Relaxed structures: I4/mmm In(001) on P4/mmm TiAlN2(110) [rock salt (100)]

8 cells of In(001) on 5 of TiAlN2(110), with [1-10] along [2-21]; the film is strained by +0.6% and −1.2% in the plane and +1.0% along its normal. The learned potential PET-MAD placed the film on the substrate, for up to three pairs of terminations. DFT then relaxed up to 6 Å on each side of the interface, with the rest of the substrate held and the rest of the film rigid, and the same atoms of each slab alone.

The interface (Al30In40N60Ti30), relaxed in r2SCAN+rVV10:
160
Lattice="-8.2685 4.2066 0 -4.1343 -8.4131 0 0 0 35.84" pbc="T T F"
N -6.203 -6.313 6.515
N -10.337 -2.106 6.515
N -6.203 -2.106 6.515
N -2.069 -2.106 6.515
N -6.203 2.101 6.515
Ti -4.135 -6.31 6.729
Al -10.335 -4.205 6.732
N -8.271 -4.208 6.709
Al -6.201 -4.205 6.732
N -4.136 -4.208 6.709
Al -2.067 -4.205 6.732
Ti -8.27 -2.103 6.729
Ti -4.135 -2.103 6.729
N -8.271 -0.001 6.709
Al -6.201 0.001 6.732
N -4.136 -0.001 6.709
Al -2.067 0.001 6.732
N -0.002 -0.001 6.709
Ti -8.27 2.103 6.729
Ti -4.135 2.103 6.729
Ti -6.204 -6.312 8.738
N -4.137 -6.311 8.693
N -10.337 -4.207 8.74
Al -8.268 -4.206 8.722
N -6.203 -4.207 8.74
Al -4.134 -4.206 8.722
N -2.069 -4.207 8.74
Ti -10.338 -2.105 8.738
N -8.271 -2.105 8.693
Ti -6.204 -2.105 8.738
N -4.137 -2.105 8.693
Ti -2.069 -2.105 8.738
Al -8.268 0 8.722
N -6.203 0 8.74
Al -4.134 0 8.722
N -2.069 0 8.74
Al 0 0 8.722
N -8.271 2.102 8.693
Ti -6.204 2.101 8.738
N -4.137 2.102 8.693
N -6.203 -6.311 10.782
Ti -4.135 -6.311 10.759
Al -10.335 -4.206 10.781
N -8.269 -4.206 10.77
Al -6.201 -4.206 10.781
N -4.135 -4.206 10.77
Al -2.066 -4.206 10.781
N -10.337 -2.104 10.782
Ti -8.27 -2.104 10.759
N -6.203 -2.104 10.782
Ti -4.135 -2.104 10.759
N -2.069 -2.104 10.782
N -8.269 0.001 10.77
Al -6.201 0.001 10.781
N -4.135 0.001 10.77
Al -2.066 0.001 10.781
N -0.001 0.001 10.77
Ti -8.27 2.102 10.759
N -6.203 2.103 10.782
Ti -4.135 2.102 10.759
N -4.135 -6.305 12.823
N -10.338 -4.207 12.825
Al -8.27 -4.207 12.849
N -6.201 -4.207 12.827
N -2.068 -4.207 12.827
N -8.269 -2.103 12.823
N -4.135 -2.108 12.823
Al -8.267 0 12.849
N -6.2 0 12.825
Al -4.132 0.003 12.848
N -2.067 0 12.822
Al -0.002 -0.003 12.848
N -8.269 2.103 12.823
N -4.135 2.103 12.823
Ti -6.203 -6.313 12.871
Al -4.134 -4.207 12.855
Ti -10.334 -2.105 12.871
Ti -6.204 -2.102 12.871
Ti -2.066 -2.101 12.871
Ti -6.202 2.103 12.875
Ti -8.263 -6.311 14.936
N -6.201 -6.313 14.92
Ti -4.137 -6.331 14.929
Al -10.336 -4.201 14.926
N -8.269 -4.204 14.854
Al -6.22 -4.205 14.919
N -4.134 -4.207 14.865
N -10.336 -2.104 14.919
Ti -8.268 -2.104 14.938
N -6.201 -2.103 14.919
Ti -4.132 -2.082 14.929
N -2.068 -2.1 14.921
Al -10.318 -0.002 14.919
N -8.268 -0.003 14.855
Al -6.2 -0.006 14.926
N -4.129 0.001 14.855
Al -2.067 0 14.939
N -0.005 -0.002 14.856
Ti -8.274 2.103 14.935
N -6.201 2.103 14.918
Ti -6.197 -6.306 16.942
N -10.351 -4.206 16.865
N -6.188 -4.206 16.865
Al -4.134 -4.207 16.932
N -2.08 -4.208 16.866
Ti -10.338 -2.106 16.94
Ti -6.198 -2.101 16.941
Ti -2.071 -2.108 16.943
N -6.185 -0.001 16.865
N -2.066 -0.001 16.889
Ti -6.201 2.103 16.899
N -8.271 -6.29 17.02
N -4.133 -6.286 17.02
N -8.268 -2.104 17.032
N -4.135 -2.127 17.02
N -8.265 2.082 17.019
Al -8.275 -4.206 17.125
Al -8.262 -0.001 17.124
Al -4.135 0.011 17.135
Al -8.268 4.195 17.133
In -8.698 -4.287 19.944
In -7.81 0.054 19.938
In -4.191 0.382 19.942
In -8.178 3.824 19.937
In -5.73 -5.933 19.982
In -5.822 -2.609 19.97
In -2.51 -2.491 19.988
In -10.68 -1.614 19.981
In -6.197 2.085 21.75
In -4.126 -4.227 22.244
In -8.241 -2.124 22.189
In -2.043 -0.022 22.207
In -7.319 -5.307 22.515
In -11.326 -3.25 22.509
In -5.162 -1.004 22.504
In -9.199 1.035 22.516
In -5.152 -6.347 24.678
In -9.287 -4.244 24.678
In -6.186 -3.192 24.678
In -3.085 -2.14 24.678
In -10.32 -1.089 24.678
In -7.219 -0.037 24.678
In -4.119 1.014 24.678
In -8.253 3.118 24.678
In -7.218 -5.303 27.029
In -4.118 -4.251 27.029
In -11.353 -3.199 27.029
In -8.252 -2.148 27.029
In -5.151 -1.096 27.029
In -2.051 -0.044 27.029
In -9.286 1.007 27.029
In -6.185 2.059 27.029
In -5.151 -6.349 29.4
In -9.285 -4.245 29.4
In -6.184 -3.194 29.4
In -3.084 -2.142 29.4
In -10.319 -1.09 29.4
In -7.218 -0.039 29.4
In -4.117 1.013 29.4
In -8.251 3.116 29.4

The strained slab of I4/mmm In(001) alone (In40), relaxed in r2SCAN+rVV10:
40
Lattice="-8.2685 4.2066 0 -4.1343 -8.4131 0 0 0 23.04" pbc="T T F"
In -5.143 -6.347 6.798
In -9.277 -4.243 6.798
In -6.177 -3.192 6.798
In -3.076 -2.14 6.798
In -10.311 -1.088 6.798
In -7.21 -0.037 6.798
In -4.109 1.015 6.798
In -8.244 3.118 6.798
In -7.21 -5.298 9.169
In -4.11 -4.247 9.169
In -11.345 -3.195 9.169
In -8.244 -2.143 9.169
In -5.143 -1.092 9.169
In -2.043 -0.04 9.169
In -9.278 1.011 9.169
In -6.177 2.063 9.169
In -5.143 -6.347 11.52
In -9.278 -4.244 11.52
In -6.177 -3.192 11.52
In -3.076 -2.141 11.52
In -10.311 -1.089 11.52
In -7.21 -0.037 11.52
In -4.11 1.014 11.52
In -8.244 3.117 11.52
In -7.21 -5.303 13.871
In -4.109 -4.251 13.871
In -11.344 -3.2 13.871
In -8.243 -2.148 13.871
In -5.142 -1.096 13.871
In -2.042 -0.045 13.871
In -9.277 1.007 13.871
In -6.176 2.058 13.871
In -5.142 -6.349 16.242
In -9.276 -4.246 16.242
In -6.175 -3.194 16.242
In -3.075 -2.142 16.242
In -10.31 -1.091 16.242
In -7.209 -0.039 16.242
In -4.108 1.012 16.242
In -8.242 3.116 16.242
